Relaxed crystal structures

As2Te3 (P21/c), relaxed in HSE06+D3:
{"group": "P2_1/c", "cell": {"a": 4.181, "b": 10.113, "c": 13.539, "beta": 107.34}, "sites": [["As", "4e", 0.1873, 0.3041, 0.2394], ["As", "4e", 0.4377, 0.1598, 0.0131], ["Te", "4e", 0.0592, 0.701, 0.1169], ["Te", "4e", 0.1897, 0.0715, 0.1584], ["Te", "4e", 0.3541, 0.6135, 0.9025]]}

P2O3 (P21), relaxed in HSE06+D3:
{"group": "P2_1", "cell": {"a": 4.881, "b": 6.787, "c": 21.495, "beta": 93.31}, "sites": [["P", "2a", 0.2475, 0.288, 0.9901], ["P", "2a", 0.7326, 0.1459, 0.9313], ["P", "2a", 0.8066, 0.6578, 0.2251], ["P", "2a", 0.3014, 0.1547, 0.2029], ["P", "2a", 0.321, 0.8063, 0.2812], ["P", "2a", 0.7867, 0.3039, 0.1446], ["P", "2a", 0.8807, -0.0927, 0.4515], ["P", "2a", 0.8919, 0.4077, 0.455], ["P", "2a", 0.5884, 0.1616, 0.4529], ["P", "2a", 0.5883, 0.6535, 0.4535], ["O", "2a", -0.0141, 0.2853, 0.9438], ["O", "2a", 0.4856, 0.2854, 0.9438], ["O", "2a", 0.2524, 0.5107, 0.0095], ["O", "2a", 0.26, 0.1451, 0.0395], ["O", "2a", 0.717, 0.0588, 0.8697], ["O", "2a", 0.0667, 0.6633, 0.2718], ["O", "2a", 0.5688, 0.662, 0.2714], ["O", "2a", 0.0393, 0.1642, 0.1567], ["O", "2a", 0.5404, 0.1641, 0.1568], ["O", "2a", 0.8023, 0.4365, 0.2044], ["O", "2a", 0.3048, 0.9283, 0.2181], ["O", "2a", 0.7945, 0.8038, 0.1765], ["O", "2a", 0.3146, 0.2891, 0.2547], ["O", "2a", 0.3369, 0.918, 0.3378], ["O", "2a", 0.7709, 0.3926, 0.0832]]}

P2O3 (P-1), relaxed in HSE06+D3:
{"group": "P-1", "cell": {"a": 4.877, "b": 6.812, "c": 24.429, "alpha": 85, "beta": 94.94, "gamma": 90.09}, "sites": [["P", "2i", 0.2884, 0.2676, 0.0887], ["P", "2i", 0.7941, 0.7816, 0.1013], ["P", "2i", 0.7642, 0.1645, 0.0324], ["P", "2i", 0.3159, 0.6194, 0.1524], ["P", "2i", 0.872, 0.586, 0.2894], ["P", "2i", 0.3657, 0.0824, 0.27], ["P", "2i", 0.3948, 0.7231, 0.3426], ["P", "2i", 0.844, 0.2545, 0.2183], ["P", "2i", 0.5791, 0.0157, 0.4582], ["P", "2i", 0.5846, 0.5097, 0.459], ["P", "2i", 0.8778, 0.7648, 0.458], ["P", "2i", 0.884, 0.2616, 0.459], ["O", "2i", 0.0208, 0.2943, 0.0444], ["O", "2i", 0.5183, 0.2941, 0.0444], ["O", "2i", 0.0639, 0.767, 0.1425], ["O", "2i", 0.5601, 0.7669, 0.1426], ["O", "2i", 0.294, 0.4998, 0.1015], ["O", "2i", 0.7873, 0.0092, 0.0854], ["O", "2i", 0.7752, 0.6509, 0.0583], ["O", "2i", 0.7405, 0.0906, 0.9782], ["O", "2i", 0.3392, 0.5151, 0.2073], ["O", "2i", 0.1351, 0.5782, 0.3316], ["O", "2i", 0.6371, 0.5742, 0.3295], ["O", "2i", 0.1, 0.1124, 0.2285], ["O", "2i", 0.5974, 0.1116, 0.2289], ["O", "2i", 0.8684, 0.37, 0.2709], ["O", "2i", 0.3692, 0.8544, 0.2826], ["O", "2i", 0.8561, 0.7465, 0.2469], ["O", "2i", 0.3867, 0.1946, 0.3177], ["O", "2i", 0.8196, 0.3553, 0.1634]]}

PO2 (Pnma), relaxed in HSE06+D3:
{"group": "Pnma", "cell": {"a": 8.388, "b": 4.871, "c": 7.039}, "sites": [["P", "4c", 0.244, 0.25, 0.3162], ["P", "4c", 0.9129, 0.25, 0.8187], ["O", "4c", 0.7628, 0.25, 0.9514], ["O", "4c", 0.0694, 0.25, 0.9103], ["O", "8d", 0.1117, 0.0015, 0.316]]}

P2O3 (P-1), relaxed in HSE06+D3:
{"group": "P-1", "cell": {"a": 4.874, "b": 6.791, "c": 33.546, "alpha": 94.44, "beta": 92.26, "gamma": 89.98}, "sites": [["P", "2i", 0.2664, 0.3334, 0.0606], ["P", "2i", 0.7681, 0.8357, 0.067], ["P", "2i", 0.7557, 0.1899, 0.0212], ["P", "2i", 0.2788, 0.7224, 0.1064], ["P", "2i", 0.8029, 0.764, 0.1947], ["P", "2i", 0.3011, 0.2605, 0.1879], ["P", "2i", 0.3134, 0.9083, 0.2338], ["P", "2i", 0.7905, 0.3754, 0.1488], ["P", "2i", 0.3353, 0.437, 0.3145], ["P", "2i", 0.8364, 0.9362, 0.3233], ["P", "2i", 0.8251, 0.2833, 0.276], ["P", "2i", 0.3469, 0.8124, 0.3607], ["P", "2i", 0.5927, 0.993, 0.47], ["P", "2i", 0.5913, 0.484, 0.4699], ["P", "2i", 0.8843, 0.7378, 0.4686], ["P", "2i", 0.8963, 0.2393, 0.4713], ["O", "2i", 0.0091, 0.3315, 0.0275], ["O", "2i", 0.5056, 0.3315, 0.0274], ["O", "2i", 0.0253, 0.8592, 0.1002], ["O", "2i", 0.5287, 0.8592, 0.1001], ["O", "2i", 0.2684, 0.5744, 0.0683], ["O", "2i", 0.766, 0.0709, 0.0593], ["O", "2i", 0.7452, 0.0796, 0.982], ["O", "2i", 0.2895, 0.6417, 0.1456], ["O", "2i", 0.0604, 0.7661, 0.2278], ["O", "2i", 0.5633, 0.766, 0.2278], ["O", "2i", 0.0438, 0.2382, 0.1548], ["O", "2i", 0.5407, 0.2382, 0.1549], ["O", "2i", 0.8009, 0.5226, 0.187], ["O", "2i", 0.303, 0.0252, 0.1953], ["O", "2i", 0.3239, 1.022, 0.2727], ["O", "2i", 0.7798, 0.4564, 0.1096], ["O", "2i", 0.0767, 0.427, 0.2816], ["O", "2i", 0.5772, 0.4277, 0.2818], ["O", "2i", 0.0926, 0.953, 0.3563], ["O", "2i", 0.595, 0.9557, 0.3558], ["O", "2i", 0.3353, 0.6782, 0.3195], ["O", "2i", 0.8363, 0.1718, 0.3152], ["O", "2i", 0.8138, 0.1702, 0.2371], ["O", "2i", 0.3597, 0.6992, 0.3954]]}

P2O3 (P21), relaxed in HSE06+D3:
{"group": "P2_1", "cell": {"a": 4.874, "b": 6.803, "c": 28.221, "beta": 94.37}, "sites": [["P", "2a", 0.2484, 0.31, 0.9963], ["P", "2a", 0.7278, 0.1811, 0.9495], ["P", "2a", 0.8185, 0.6898, 0.1555], ["P", "2a", 0.3153, 0.1892, 0.1481], ["P", "2a", 0.3392, 0.818, 0.2024], ["P", "2a", 0.7946, 0.3184, 0.1012], ["P", "2a", 0.8883, 0.8145, 0.3191], ["P", "2a", 0.3826, 0.3247, 0.3018], ["P", "2a", 0.4079, 0.661, 0.3646], ["P", "2a", 0.8633, 0.1682, 0.2571], ["P", "2a", 0.5829, 0.329, 0.4634], ["P", "2a", 0.5844, 0.8348, 0.4652], ["P", "2a", 0.8799, 0.5817, 0.4637], ["P", "2a", 0.8862, 0.082, 0.4647], ["O", "2a", 0.9828, 0.32, 0.9569], ["O", "2a", 0.4794, 0.3202, 0.9569], ["O", "2a", 0.2522, 0.5478, 0.0052], ["O", "2a", 0.7072, 0.0854, 0.903], ["O", "2a", 0.0857, 0.6784, 0.1942], ["O", "2a", 0.5852, 0.6783, 0.1941], ["O", "2a", 0.0495, 0.1792, 0.1088], ["O", "2a", 0.5469, 0.179, 0.1089], ["O", "2a", 0.8146, 0.4517, 0.1463], ["O", "2a", 0.319, 0.9525, 0.1571], ["O", "2a", 0.3596, 0.9161, 0.2485], ["O", "2a", 0.7739, 0.4122, 0.0544], ["O", "2a", 0.15, 0.8109, 0.3553], ["O", "2a", 0.6515, 0.8148, 0.3537], ["O", "2a", 0.119, 0.3071, 0.266], ["O", "2a", 0.6163, 0.3077, 0.2663], ["O", "2a", 0.8848, 0.0356, 0.3024], ["O", "2a", 0.3856, 0.5491, 0.3127], ["O", "2a", 0.8744, 0.6648, 0.283], ["O", "2a", 0.4011, 0.1976, 0.343], ["O", "2a", 0.8416, 0.0851, 0.2097]]}
